Relaxed structures from a DFT study of a Si dangling bond (backed by three Si, a model of the Pb1 centre) near the interface of Si4O5N2 on Si(001)

They can include metastable forms and reference structures, such as a clean host or a free molecule. Learned potentials proposed many of the starting structures, and made any amorphous part.

A reaction's end (H8N23O54Si154, net moment 1 μB), relaxed in r2SCAN:
239
Lattice="11.5491 0 0 0 11.5491 0 -0.5436 -0.5228 28.8671" pbc="T T T"
O 10.913 7.313 0.085
O 3.275 11.221 0.346
O 0.432 11.271 0.342
Si 10.324 11.401 0.521
Si 9.3 3.831 0.561
O 5.151 6.035 0.61
Si 4.939 11.239 0.641
Si 2.209 3.588 0.654
Si 4.645 7.559 0.701
Si 5.198 3.296 0.827
Si 9.479 7.442 0.987
Si 1.854 11.381 1.216
Si 2.388 7.698 1.298
Si 9.572 1.783 1.802
O 5.725 8.121 1.767
Si 1.771 5.554 2.018
Si 9.575 9.57 1.974
Si 5.48 1.464 2.122
Si 5.481 5.231 2.056
Si 9.385 5.512 2.214
Si 1.849 1.884 2.253
Si 5.605 9.687 2.301
Si 1.858 9.528 2.615
Si 7.588 1.729 3.249
Si 11.353 1.869 3.417
Si 7.404 5.619 3.42
Si 11.393 5.578 3.437
Si 7.662 9.666 3.429
Si 3.652 5.591 3.506
Si 3.716 1.746 3.642
Si 11.315 9.47 3.591
Si 3.804 9.592 3.83
Si 7.501 3.659 4.737
Si 7.516 7.615 4.729
Si 11.364 -0.071 4.824
Si 7.612 -0.037 4.838
Si 3.702 3.712 4.925
Si 11.38 3.717 4.867
Si 3.72 7.519 4.92
Si 11.352 7.497 4.856
Si 3.697 -0.056 5.102
Si 9.486 -0.078 6.232
Si 1.748 3.697 6.246
Si 5.653 3.7 6.226
Si 9.416 3.714 6.173
Si 1.743 7.545 6.213
Si 9.409 7.538 6.176
Si 5.666 7.563 6.218
Si 1.693 -0.105 6.267
Si 5.702 -0.088 6.265
Si 9.45 9.495 7.529
Si 1.737 1.795 7.622
Si 5.646 1.803 7.619
Si 9.462 1.82 7.597
Si 1.751 5.636 7.594
Si 5.659 5.636 7.578
Si 9.425 5.633 7.563
Si 1.72 9.487 7.553
Si 5.632 9.5 7.57
Si 3.691 1.769 8.933
Si 3.704 5.645 8.934
Si 11.362 5.64 8.943
Si 3.66 9.507 8.887
Si 7.547 9.505 8.932
Si 11.365 9.5 8.919
Si 7.549 1.787 8.972
Si 11.377 1.795 8.972
Si 7.542 5.639 8.973
Si 3.665 -0.154 10.295
Si -0.17 -0.146 10.326
Si 7.528 -0.142 10.337
Si -0.162 3.707 10.313
Si 3.691 3.69 10.278
Si 7.53 3.699 10.307
Si -0.168 7.599 10.285
Si 3.666 7.607 10.272
Si 7.539 7.595 10.298
Si 5.601 3.697 11.648
Si 9.448 3.656 11.637
Si 9.47 7.619 11.641
Si 5.589 7.67 11.622
Si 1.768 -0.158 11.696
Si 5.567 -0.148 11.673
Si 9.461 -0.141 11.695
Si 1.78 3.668 11.652
Si 1.752 7.571 11.665
Si 9.487 5.627 12.855
Si 5.54 5.707 12.861
Si 5.562 1.767 13.029
Si 1.759 5.599 12.972
Si 1.75 1.764 13.072
Si 9.446 1.771 13.071
Si 1.806 9.474 13.085
Si 5.617 9.536 13.12
Si 9.451 9.507 13.085
Si 7.519 5.782 14.054
Si -0.21 5.446 14.261
Si 3.695 5.683 14.32
Si 7.479 1.731 14.392
Si -0.149 9.429 14.406
Si -0.181 1.716 14.453
Si 3.676 1.819 14.451
Si 3.712 9.468 14.534
Si 7.556 9.634 14.524
Si 7.321 3.863 15.294
Si -0.125 7.374 15.533
Si 7.522 7.559 15.598
Si -0.187 -0.231 15.818
Si 3.736 -0.095 15.827
Si -0.264 3.619 15.846
Si 3.609 3.815 15.756
Si 3.727 7.484 15.88
Si 7.619 -0.01 16.066
Si 9.062 3.859 16.75
Si 5.618 4.451 16.809
Si 9.482 7.092 16.769
Si 5.769 6.803 16.947
Si 1.681 6.881 16.93
Si 1.745 0.18 17.03
H 1.727 1.678 17.061
Si 1.7 4.378 17.07
Si 5.579 -0.042 17.321
N 9.275 5.434 17.403
Si 9.675 -0.037 17.479
O 8.302 2.771 17.8
O 1.361 7.845 18.235
O 5.361 10.112 18.228
N 5.648 1.343 18.446
O 6.033 3.958 18.361
N 9.768 7.633 18.418
O 10.233 1.121 18.54
O 6.255 6.982 18.514
O 9.47 10.238 18.473
Si 6.896 2.605 18.618
O 1.983 3.713 18.56
Si 9.69 6.003 18.935
Si 1.838 -0.057 19.36
O 11.122 5.428 19.442
Si 9.378 8.934 19.42
N 3.552 -0.108 19.632
O 3.405 8.663 19.581
Si 4.419 9.934 19.563
Si 1.795 8.371 19.69
Si 4.535 1.315 19.802
Si 7.122 7.057 19.878
Si 10.86 1.323 20.039
N 1.038 1.485 19.961
Si 1.918 3.033 20.032
N 7.791 8.657 20.015
O 7.394 2.323 20.128
N 8.466 5.91 20.109
N 1.173 9.987 20.056
N 3.477 2.519 20.584
O 1.338 7.094 20.682
O 7.55 -0.306 20.805
Si 0.433 5.689 20.797
O 10.356 9.022 20.77
O 5.403 9.695 20.828
O 10.591 -0.004 20.917
O 10.14 2.501 20.904
H 6.144 6.827 20.942
O 1.315 4.289 20.979
Si 7.009 9.74 21.065
Si 7.038 1.178 21.241
Si -0.118 10.193 21.171
N 5.359 1.148 21.36
Si 8.991 5.624 21.706
N 10.724 5.842 22
H 2.885 0.518 22.1
Si 3.869 1.603 22.08
O 8.602 4.145 22.232
Si 9.239 2.662 22.265
O 7.991 1.635 22.467
O 8.105 6.68 22.561
O 7.321 9.27 22.604
O 0.527 10.374 22.664
Si 7.238 7.814 23.303
O 5.653 7.413 23.353
O 10.161 2.443 23.57
O 3.939 2.035 23.658
H 1.239 4.727 23.65
Si 10.934 6.149 23.673
O 10.785 7.745 23.987
Si 0.996 10.89 24.147
H 7.02 4.39 24.289
N 0.839 5.436 24.252
O 3.238 8.074 24.273
O 2.509 -0.09 24.378
O 9.648 5.536 24.468
O 0.048 0.547 24.634
Si 4.714 7.493 24.663
Si 3.579 1.02 24.917
Si 10.475 1.661 24.943
N 7.832 7.744 24.914
N 7.077 4.946 25.132
N 0.86 9.46 25.09
Si 8.353 6.07 25.288
Si 10.875 8.737 25.268
O 4.912 0.244 25.419
O 4.578 6.015 25.354
Si 2.195 8.487 25.449
O 9.777 9.908 25.401
O 9.204 0.911 25.615
N 5.367 8.597 25.815
Si 1.334 5.496 25.893
O 11.001 2.773 25.98
Si 7.052 8.817 26.035
N 7.271 10.538 26.048
O 3.028 1.92 26.146
Si 5.712 5.13 26.149
O 1.806 7.044 26.136
Si 8.905 11 26.25
O 2.469 4.44 26.345
O 10.838 7.851 26.623
O 2.937 9.343 26.599
Si 5.92 -0.097 26.662
N 5.092 3.656 26.774
N 8.817 6.105 26.922
Si 3.4 3.27 27.001
N 0.009 5.245 26.976
Si 4.434 9.084 27.154
O 6.469 1.28 27.314
Si -0.39 3.601 27.349
O 6.257 6.028 27.403
Si 10.402 6.456 27.354
O 7.438 8.354 27.55
H 1.374 7.443 27.73
O 9.286 10.966 27.831
Si 6.076 2.748 27.927
Si 7.6 6.767 27.948
N 5.064 10.515 27.875
O 0.737 2.836 28.198
O 4.249 7.87 28.2
O 9.899 3.618 28.322
O 7.448 3.435 28.44
H 1.827 8.826 28.429
N 1.261 7.988 28.595
N 3.196 3.01 28.718
H 0.289 8.278 28.663

A reaction's end (H8N23O54Si154, net moment 1 μB), relaxed in r2SCAN:
239
Lattice="11.5491 0 0 0 11.5491 0 -0.5436 -0.5228 28.8671" pbc="T T T"
Si 10.501 0.029 0.081
O 0.593 11.417 0.076
O 10.801 7.371 0.313
H 9.951 10.219 0.347
O 3.362 11.249 0.349
Si 2.171 3.554 0.595
Si 9.309 3.793 0.594
O 5.08 6.02 0.595
Si 5.003 11.225 0.648
Si 4.501 7.529 0.656
Si 5.187 3.29 0.821
Si 9.341 7.372 1.106
Si 2.178 7.602 1.087
Si 1.897 11.361 1.098
Si 9.604 1.675 1.733
O 5.478 8.052 1.848
Si 5.416 5.234 2.044
Si 1.72 5.498 2.014
Si 5.49 1.455 2.126
Si 1.84 1.829 2.21
Si 9.307 5.42 2.286
Si 9.324 9.323 2.347
Si 5.48 9.627 2.343
Si 1.739 9.451 2.433
Si 7.598 1.647 3.237
Si 11.344 1.808 3.386
Si 11.349 5.526 3.449
Si 3.587 5.546 3.504
Si 7.32 5.552 3.461
Si 3.692 1.71 3.623
Si 11.28 9.431 3.605
Si 7.433 9.538 3.633
Si 3.622 9.555 3.778
Si 7.465 3.579 4.741
Si 7.398 7.496 4.843
Si 11.324 11.441 4.822
Si 7.525 -0.075 4.882
Si 3.664 3.667 4.918
Si 11.342 3.654 4.856
Si 3.638 7.485 4.899
Si 11.32 7.45 4.862
Si 3.608 11.448 5.072
Si 1.71 3.647 6.243
Si 5.606 3.629 6.23
Si 9.383 3.665 6.173
Si 1.694 7.493 6.232
Si 9.367 7.493 6.184
Si 9.438 11.428 6.23
Si 5.543 7.488 6.272
Si 1.636 11.418 6.28
Si 5.605 11.421 6.273
Si 9.412 9.456 7.537
Si 1.691 1.761 7.64
Si 5.576 1.753 7.641
Si 9.419 1.776 7.604
Si 1.713 5.582 7.607
Si 5.592 5.561 7.608
Si 9.392 5.587 7.571
Si 1.678 9.452 7.557
Si 5.574 9.456 7.583
Si 3.612 9.477 8.902
Si 7.505 9.472 8.932
Si 11.329 9.468 8.927
Si 3.637 1.738 8.963
Si 7.501 1.747 8.973
Si 11.333 1.765 8.986
Si 3.652 5.583 8.963
Si 7.501 5.601 8.974
Si 11.326 5.6 8.955
Si 3.63 -0.186 10.314
Si 7.497 -0.175 10.342
Si 11.351 -0.177 10.335
Si 3.647 3.648 10.314
Si 7.496 3.664 10.311
Si 11.351 3.675 10.33
Si -0.195 7.567 10.29
Si 3.634 7.57 10.272
Si 7.508 7.562 10.297
Si 9.414 3.632 11.649
Si 5.56 7.647 11.624
Si 9.442 7.592 11.645
Si 1.739 -0.182 11.714
Si 5.541 -0.17 11.685
Si 9.433 -0.165 11.703
Si 1.74 3.64 11.681
Si 5.574 3.673 11.661
Si 1.727 7.544 11.674
Si 9.465 5.606 12.867
Si 5.52 5.689 12.868
Si 5.547 1.748 13.043
Si 1.738 5.579 12.99
Si 1.728 1.739 13.096
Si 9.428 1.748 13.083
Si 1.793 9.448 13.095
Si 5.599 9.512 13.126
Si 9.433 9.482 13.089
Si 7.499 5.777 14.061
Si -0.228 5.435 14.275
Si 3.681 5.672 14.33
Si 7.465 1.724 14.404
Si -0.162 9.409 14.406
Si -0.199 1.699 14.472
Si 3.663 1.804 14.465
Si 3.703 9.454 14.546
Si 7.541 9.623 14.527
Si 7.322 3.862 15.306
Si -0.131 7.365 15.546
Si 7.516 7.553 15.608
Si -0.178 -0.257 15.821
Si 3.74 -0.109 15.842
Si 3.608 3.808 15.765
Si -0.267 3.612 15.86
Si 3.726 7.473 15.894
Si 7.619 -0.017 16.069
Si 9.069 3.875 16.761
Si 5.619 4.45 16.821
Si 9.479 7.103 16.788
Si 1.751 0.167 17.043
H 1.725 1.666 17.041
Si 5.772 6.804 16.973
Si 1.678 6.892 16.953
Si 1.704 4.38 17.081
Si 5.589 -0.047 17.338
N 9.286 5.447 17.421
Si 9.686 -0.041 17.469
O 8.309 2.769 17.786
O 1.377 7.871 18.247
O 5.377 10.112 18.248
N 5.665 1.347 18.445
O 6.043 3.958 18.366
N 9.775 7.657 18.426
O 10.278 1.138 18.481
O 6.275 6.987 18.53
O 9.456 10.258 18.481
Si 6.911 2.606 18.616
O 2.008 3.716 18.559
Si 9.711 6.025 18.953
Si 1.865 -0.043 19.38
O 11.151 5.463 19.448
Si 9.382 8.956 19.439
N 3.58 -0.094 19.647
O 3.42 8.681 19.599
Si 4.443 9.945 19.593
Si 1.809 8.391 19.712
Si 4.566 1.328 19.816
Si 7.139 7.07 19.905
Si 10.886 1.361 19.989
N 1.068 1.502 19.95
Si 1.95 3.048 20.04
N 7.8 8.672 20.039
O 7.427 2.328 20.114
N 8.492 5.938 20.124
N 1.19 10.01 20.079
N 3.512 2.539 20.587
O 1.362 7.112 20.693
O 7.575 -0.297 20.824
O 10.161 2.569 20.801
Si 0.459 5.704 20.815
O 10.367 9.069 20.78
O 10.587 0.042 20.865
O 5.425 9.712 20.858
O 1.343 4.303 20.972
H 6.157 6.828 20.962
Si 7.033 9.753 21.107
Si 7.092 1.198 21.25
Si -0.115 10.252 21.18
N 5.407 1.18 21.366
Si 9.028 5.669 21.726
N 10.759 5.855 22.016
H 2.937 0.556 22.114
Si 3.921 1.64 22.094
Si 9.309 2.727 22.197
O 8.617 4.183 22.21
O 8.091 1.669 22.434
O 8.167 6.745 22.566
O 7.365 9.302 22.642
O 0.511 10.507 22.667
O 10.338 2.571 23.432
O 5.731 7.434 23.39
Si 7.311 7.845 23.363
O 4.009 2.074 23.665
Si 10.982 6.148 23.701
H 1.111 4.541 23.753
O 10.898 7.747 24.001
Si 1.008 10.991 24.161
N 0.859 5.377 24.264
O 3.321 8.143 24.26
O 2.537 -0.018 24.367
H 7.196 4.424 24.407
O 9.679 5.569 24.482
O 0.103 0.678 24.68
Si 4.775 7.533 24.686
Si 10.478 1.781 24.835
Si 3.622 1.064 24.922
N 7.912 7.783 24.969
N 0.897 9.54 25.06
O 9.095 0.999 25.163
N 7.191 4.995 25.241
Si 10.903 8.812 25.232
O 9.811 10.009 25.185
O 4.936 0.264 25.438
O 4.651 6.055 25.382
Si 8.48 6.124 25.424
Si 2.23 8.551 25.405
N 5.43 8.627 25.846
Si 1.344 5.531 25.906
Si 8.937 -0.399 25.963
O 10.814 2.853 25.992
O 1.792 7.094 25.997
N 7.328 10.579 26.048
O 3.068 1.98 26.133
Si 7.117 8.851 26.083
Si 5.784 5.178 26.19
O 2.512 4.508 26.373
O 10.748 8.05 26.633
O 2.971 9.356 26.591
Si 5.957 -0.084 26.671
N 5.126 3.704 26.804
Si 3.427 3.321 27.004
N 0.034 5.312 27.013
N 8.986 6.217 27.04
Si 4.456 9.093 27.164
O 6.483 1.3 27.325
Si -0.434 3.687 27.346
O 9.549 -0.072 27.438
O 6.33 6.064 27.449
Si 10.634 6.687 27.577
O 7.482 8.408 27.607
H 1.561 7.591 27.678
Si 6.093 2.767 27.935
N 5.121 10.515 27.889
Si 7.676 6.81 27.978
O 0.729 2.853 28.111
O 4.282 7.886 28.218
O 9.95 3.678 28.445
N 0.871 7.555 28.418
O 7.475 3.416 28.462
H 0.523 8.505 28.507
N 3.187 2.995 28.714

A reaction's end (H8N23O54Si154, net moment 1 μB), relaxed in r2SCAN:
239
Lattice="11.5491 0 0 0 11.5491 0 -0.5436 -0.5228 28.8671" pbc="T T T"
O 10.908 7.3 0.184
O 3.515 11.23 0.51
Si 9.278 3.812 0.588
O 5.113 5.96 0.57
Si 4.547 7.477 0.645
Si 10.046 11.377 0.61
Si 2.203 3.534 0.674
Si 5.124 11.183 0.706
O 0.097 11.27 0.661
Si 5.216 3.225 0.835
Si 1.821 11.384 0.821
Si 9.449 7.413 1.026
Si 2.26 7.51 1.027
O 5.571 7.984 1.817
Si 9.454 1.781 1.865
Si 5.457 5.193 2.027
Si 1.78 5.478 2.032
Si 9.436 9.511 2.024
Si 5.53 1.426 2.177
Si 1.827 1.746 2.152
Si 9.367 5.479 2.239
Si 1.782 9.456 2.18
Si 5.586 9.556 2.327
Si 7.56 1.712 3.348
Si 11.346 1.801 3.364
Si 11.394 5.51 3.434
Si 7.373 5.558 3.425
Si 11.348 9.421 3.432
Si 3.638 5.508 3.503
Si 7.589 9.552 3.498
Si 3.668 1.658 3.589
Si 3.63 9.511 3.633
Si 11.352 11.392 4.744
Si 7.479 3.627 4.781
Si 11.372 3.635 4.838
Si 3.664 7.483 4.834
Si 7.481 7.526 4.766
Si 11.355 7.478 4.777
Si 3.681 3.615 4.896
Si 7.565 11.435 4.855
Si 3.621 11.372 4.998
Si 9.421 7.48 6.141
Si 1.734 3.629 6.224
Si 5.61 3.624 6.227
Si 9.419 3.654 6.17
Si 1.72 7.489 6.172
Si 5.591 7.507 6.187
Si 1.656 11.381 6.222
Si 5.62 11.371 6.216
Si 9.482 11.39 6.189
Si 9.429 5.581 7.546
Si 1.697 9.43 7.523
Si 9.44 9.429 7.511
Si 1.715 1.723 7.596
Si 5.603 1.712 7.594
Si 9.451 1.74 7.57
Si 1.731 5.579 7.565
Si 5.61 5.58 7.558
Si 5.595 9.433 7.554
Si 3.661 1.704 8.923
Si 7.525 1.706 8.935
Si 3.672 5.586 8.924
Si 7.52 5.585 8.934
Si 11.354 5.583 8.934
Si 3.63 9.45 8.873
Si 7.526 9.442 8.904
Si 11.353 9.437 8.904
Si 11.362 1.729 8.956
Si -0.177 3.645 10.297
Si 3.668 3.629 10.265
Si 7.512 3.635 10.266
Si -0.177 7.541 10.277
Si 7.522 7.534 10.275
Si 3.645 7.551 10.259
Si -0.18 11.34 10.314
Si 3.647 11.334 10.288
Si 7.515 11.341 10.319
Si 1.762 3.611 11.647
Si 5.59 3.641 11.627
Si 9.428 3.598 11.614
Si 5.574 7.614 11.609
Si 9.454 7.56 11.628
Si 5.557 -0.205 11.664
Si 9.448 -0.201 11.683
Si 1.739 7.516 11.666
Si 1.755 11.333 11.695
Si 9.474 5.568 12.844
Si 5.531 5.651 12.851
Si 5.558 1.715 13.02
Si 1.75 5.543 12.972
Si 1.74 1.709 13.069
Si 9.437 1.716 13.057
Si 1.798 9.419 13.09
Si 9.443 9.448 13.078
Si 5.609 9.478 13.114
Si 7.51 5.73 14.048
Si -0.221 5.395 14.256
Si 3.69 5.63 14.318
Si -0.191 1.666 14.448
Si 7.475 1.682 14.387
Si 3.67 1.769 14.445
Si -0.16 9.376 14.407
Si 3.71 9.416 14.537
Si 7.551 9.579 14.52
Si 7.326 3.816 15.297
Si -0.13 7.32 15.538
Si 7.526 7.504 15.599
Si -0.187 -0.28 15.82
Si 3.735 -0.143 15.829
Si -0.267 3.57 15.844
Si 3.609 3.765 15.758
Si 3.732 7.431 15.885
Si 7.62 -0.058 16.065
Si 9.066 3.817 16.76
Si 5.621 4.402 16.812
Si 9.484 7.041 16.787
Si 1.681 6.84 16.941
Si 1.746 0.129 17.038
Si 5.779 6.754 16.962
H 1.727 1.628 17.058
Si 1.7 4.33 17.076
Si 5.581 -0.084 17.324
N 9.286 5.385 17.429
Si 9.68 -0.083 17.488
O 8.305 2.716 17.794
O 1.367 7.804 18.246
O 5.364 10.069 18.227
N 5.654 1.299 18.449
O 6.041 3.91 18.361
N 9.773 7.591 18.43
O 10.244 1.074 18.547
O 6.287 6.928 18.522
O 9.474 10.194 18.48
Si 6.903 2.557 18.621
O 1.979 3.67 18.566
Si 9.702 5.963 18.962
Si 1.846 -0.096 19.376
Si 9.386 8.893 19.435
O 11.133 5.399 19.479
N 3.561 -0.146 19.637
O 3.415 8.625 19.58
Si 4.429 9.897 19.569
Si 1.807 8.332 19.703
Si 4.543 1.277 19.81
Si 7.139 7.016 19.901
Si 10.87 1.281 20.047
N 1.048 1.445 19.969
Si 1.924 2.998 20.044
N 7.799 8.62 20.029
O 7.406 2.28 20.128
N 8.49 5.88 20.145
N 1.187 9.948 20.08
N 3.486 2.484 20.588
O 1.361 7.06 20.698
O 7.56 -0.344 20.823
Si 0.449 5.661 20.833
O 10.369 8.985 20.782
O 5.412 9.662 20.832
O 10.605 -0.043 20.931
O 10.15 2.464 20.903
O 1.331 4.255 20.992
H 6.147 6.788 20.952
Si 7.018 9.701 21.083
Si -0.106 10.154 21.198
Si 7.052 1.144 21.252
N 5.371 1.118 21.366
Si 9.024 5.607 21.75
H 2.902 0.49 22.116
Si 3.884 1.578 22.09
N 10.761 5.838 22.053
Si 9.263 2.63 22.274
O 8.642 4.117 22.252
O 8.005 1.612 22.472
O 8.104 6.651 22.58
O 7.324 9.231 22.618
O 0.527 10.338 22.699
Si 7.236 7.778 23.333
O 5.645 7.395 23.383
O 10.195 2.392 23.566
O 3.953 2.02 23.664
H 1.385 4.858 23.743
Si 10.97 6.146 23.74
O 10.79 7.738 24.077
Si 1.01 10.857 24.179
H 7.091 4.349 24.346
O 2.516 -0.097 24.398
N 0.874 5.476 24.359
O 3.226 8.04 24.366
O 9.666 5.511 24.487
O 0.067 0.517 24.692
Si 4.716 7.471 24.706
Si 3.591 1.016 24.928
N 7.843 7.716 24.934
Si 10.486 1.642 24.96
N 7.122 4.918 25.18
N 0.892 9.453 25.164
Si 8.394 6.054 25.338
O 4.91 0.238 25.447
O 4.606 5.982 25.377
Si 10.906 8.725 25.362
O 9.813 9.903 25.486
O 9.211 0.895 25.622
Si 2.211 8.459 25.575
N 5.378 8.582 25.838
O 10.989 2.762 26
Si 1.359 5.537 26.019
Si 7.062 8.797 26.043
N 7.274 10.518 26
O 3.02 1.915 26.156
Si 5.742 5.106 26.175
O 1.843 7.06 26.309
Si 8.884 10.994 26.271
O 2.486 4.444 26.417
Si 5.953 -0.114 26.663
O 10.901 7.88 26.733
O 2.981 9.381 26.666
N 5.103 3.633 26.794
Si 3.413 3.262 27.037
N 0.006 5.233 27.044
N 8.875 6.126 26.963
Si 4.483 9.078 27.206
O 6.517 1.272 27.289
H 1.759 10.654 27.282
Si -0.394 3.59 27.376
O 6.293 6.007 27.42
H 0.294 -0.117 27.458
Si 10.458 6.49 27.456
O 7.461 8.351 27.56
H 1.709 0.695 27.662
N 1.238 -0.195 27.821
Si 6.094 2.719 27.93
N 5.17 10.495 27.901
O 9.172 11.008 27.869
Si 7.624 6.763 27.966
O 0.759 2.799 28.18
O 4.365 7.858 28.231
O 7.447 3.437 28.446
O 9.918 3.537 28.379
N 3.201 2.921 28.739

A reaction's end (H8N23O54Si154, net moment 1 μB), relaxed in r2SCAN:
239
Lattice="11.5491 0 0 0 11.5491 0 -0.5436 -0.5228 28.8671" pbc="T T T"
O 10.872 7.236 0.137
O 0.257 11.293 0.344
Si 4.563 11.406 0.311
Si 10.17 11.376 0.542
Si 9.276 3.793 0.581
Si 2.199 3.598 0.686
O 5.301 6.138 0.746
Si 4.717 7.651 0.7
Si 5.201 3.242 0.865
Si 9.438 7.399 0.996
H 4.381 10.077 0.952
Si 1.736 11.456 1.054
Si 2.411 7.738 1.174
O 5.828 8.414 1.622
Si 9.502 1.751 1.846
Si 1.815 5.589 2.014
Si 9.573 9.509 2.015
Si 5.416 1.264 2.06
Si 5.51 5.211 2.107
Si 9.378 5.474 2.237
Si 1.774 1.866 2.26
Si 1.933 9.578 2.479
Si 5.741 9.74 2.593
Si 7.524 1.629 3.264
Si 11.306 1.846 3.446
Si 11.422 5.546 3.424
Si 3.653 5.527 3.525
Si 7.426 5.537 3.484
Si 11.405 9.462 3.538
Si 3.675 1.652 3.604
Si 7.787 9.53 3.607
Si 3.777 9.541 3.853
Si 7.494 3.564 4.762
Si 7.564 7.496 4.83
Si 11.389 7.479 4.82
Si 11.361 11.438 4.823
Si 3.709 3.625 4.903
Si 11.369 3.695 4.876
Si 3.718 7.457 4.921
Si 7.625 11.45 4.895
Si 3.684 11.44 5.119
Si 1.754 3.635 6.236
Si 5.641 3.628 6.235
Si 9.419 3.659 6.194
Si 1.75 7.487 6.218
Si 5.659 7.507 6.239
Si 9.476 7.474 6.21
Si 1.682 11.401 6.279
Si 5.692 11.408 6.285
Si 9.507 11.434 6.265
Si 9.464 9.444 7.549
Si 1.736 1.747 7.635
Si 5.648 1.746 7.642
Si 9.482 1.776 7.63
Si 1.759 5.573 7.597
Si 5.656 5.574 7.588
Si 9.451 5.572 7.594
Si 1.719 9.436 7.557
Si 5.63 9.446 7.588
Si 3.689 1.718 8.948
Si 3.705 5.586 8.944
Si 11.375 9.446 8.937
Si 3.656 9.457 8.896
Si 7.552 9.453 8.941
Si -0.157 1.748 9.002
Si 7.556 1.737 8.988
Si -0.167 5.571 8.967
Si 7.547 5.59 8.979
Si 3.692 3.636 10.292
Si -0.151 3.652 10.344
Si 7.536 3.652 10.317
Si -0.161 7.541 10.296
Si 7.539 7.544 10.306
Si 3.666 7.555 10.275
Si -0.16 11.349 10.342
Si 3.665 11.343 10.305
Si 7.534 11.355 10.346
Si 5.588 7.622 11.63
Si 9.472 7.566 11.649
Si 1.775 -0.209 11.713
Si 5.57 -0.198 11.681
Si 9.466 -0.192 11.706
Si 1.789 3.616 11.677
Si 5.605 3.648 11.657
Si 9.45 3.606 11.651
Si 1.756 7.519 11.679
Si 9.486 5.577 12.866
Si 5.539 5.659 12.87
Si 5.566 1.718 13.038
Si 1.762 5.549 12.989
Si 1.755 1.712 13.09
Si 9.448 1.72 13.081
Si 1.81 9.423 13.1
Si 5.617 9.486 13.128
Si 9.454 9.455 13.093
Si 7.518 5.735 14.06
Si -0.21 5.399 14.269
Si 3.698 5.635 14.331
Si 7.481 1.683 14.4
Si -0.148 9.382 14.414
Si -0.181 1.667 14.463
Si 3.68 1.77 14.462
Si 3.716 9.42 14.546
Si 7.557 9.588 14.528
Si 7.32 3.817 15.3
Si -0.126 7.327 15.539
Si 7.522 7.513 15.601
Si -0.188 -0.279 15.828
Si 3.736 -0.143 15.838
Si 3.609 3.767 15.765
Si -0.269 3.571 15.851
Si 3.728 7.436 15.89
Si 7.616 -0.055 16.075
Si 9.059 3.816 16.758
Si 5.617 4.404 16.817
Si 9.48 7.049 16.776
Si 1.678 6.837 16.94
Si 1.744 0.135 17.039
Si 5.77 6.758 16.953
H 1.729 1.633 17.053
Si 1.695 4.331 17.075
Si 5.576 -0.086 17.333
N 9.28 5.391 17.405
Si 9.671 -0.08 17.488
O 8.296 2.727 17.801
O 1.356 7.799 18.24
O 5.356 10.065 18.231
O 6.032 3.913 18.367
N 9.763 7.592 18.419
O 10.228 1.086 18.538
N 5.644 1.3 18.451
O 6.262 6.937 18.512
O 9.46 10.195 18.474
Si 6.894 2.559 18.627
O 1.969 3.664 18.558
Si 9.691 5.962 18.941
Si 1.833 -0.1 19.371
O 11.123 5.392 19.446
Si 9.37 8.89 19.427
N 3.548 -0.151 19.632
O 3.397 8.62 19.578
Si 4.413 9.89 19.569
Si 1.788 8.327 19.698
Si 4.528 1.274 19.809
Si 7.121 7.01 19.885
Si 10.85 1.282 20.044
N 1.028 1.439 19.964
Si 1.906 2.99 20.035
N 7.783 8.614 20.018
O 7.396 2.273 20.131
N 8.464 5.863 20.105
N 1.166 9.944 20.056
N 3.467 2.48 20.575
O 1.333 7.052 20.687
O 7.533 -0.35 20.811
Si 0.426 5.647 20.811
O 10.353 8.976 20.77
O 5.394 9.65 20.831
O 10.568 -0.056 20.896
O 10.139 2.454 20.921
H 6.132 6.774 20.936
O 1.305 4.243 20.977
Si 7 9.694 21.075
Si -0.128 10.154 21.172
Si 7.03 1.135 21.252
N 5.35 1.123 21.369
Si 8.988 5.58 21.708
N 10.716 5.8 22.007
H 2.893 0.475 22.096
Si 3.852 1.582 22.081
O 8.587 4.1 22.221
Si 9.231 2.622 22.28
O 7.986 1.589 22.475
O 8.101 6.647 22.538
O 7.31 9.223 22.608
O 0.517 10.366 22.653
O 5.648 7.341 23.32
Si 7.228 7.759 23.3
O 3.869 2.057 23.643
O 10.137 2.42 23.596
H 1.108 4.544 23.708
Si 10.919 6.089 23.693
O 10.778 7.679 24.033
O 3.221 8.016 24.214
Si 0.968 10.867 24.151
H 7.03 4.345 24.303
N 0.807 5.34 24.256
O 2.468 -0.081 24.372
O 9.614 5.473 24.452
O 0.002 0.509 24.638
Si 4.693 7.438 24.621
Si 3.542 1.026 24.903
N 7.826 7.693 24.904
Si 10.444 1.627 24.969
N 7.076 4.896 25.149
N 0.837 9.427 25.061
O 4.909 0.264 25.319
O 4.572 5.966 25.333
Si 8.351 6.025 25.308
Si 10.863 8.701 25.301
Si 2.172 8.436 25.395
O 9.759 9.874 25.442
O 9.169 0.878 25.634
N 5.356 8.556 25.749
Si 1.308 5.452 25.899
O 10.979 2.724 26.017
O 1.766 6.999 26.048
Si 7.027 8.775 26.002
N 7.227 10.501 25.998
Si 5.702 5.095 26.149
O 3.03 1.894 26.172
Si 8.851 10.964 26.256
O 2.451 4.408 26.367
O 2.932 9.291 26.517
Si 5.875 -0.12 26.58
O 10.826 7.845 26.667
N 5.074 3.633 26.799
N 8.83 6.091 26.936
Si 3.385 3.251 27.032
N -0.013 5.208 26.988
Si 4.403 9.012 27.088
O 6.415 1.24 27.286
Si -0.401 3.573 27.375
O 6.265 5.982 27.396
Si 10.422 6.447 27.402
O 7.407 8.331 27.526
H 1.532 7.562 27.704
N 4.958 10.513 27.756
Si 6.057 2.704 27.929
Si 7.59 6.749 27.937
O 9.122 10.946 27.86
O 4.312 7.757 28.088
O 0.746 2.829 28.219
O 7.438 3.372 28.445
O 9.901 3.554 28.37
N 1.309 7.943 28.606
H 0.401 8.374 28.598
O 2.426 -0.361 28.84
N 3.2 3.015 28.763
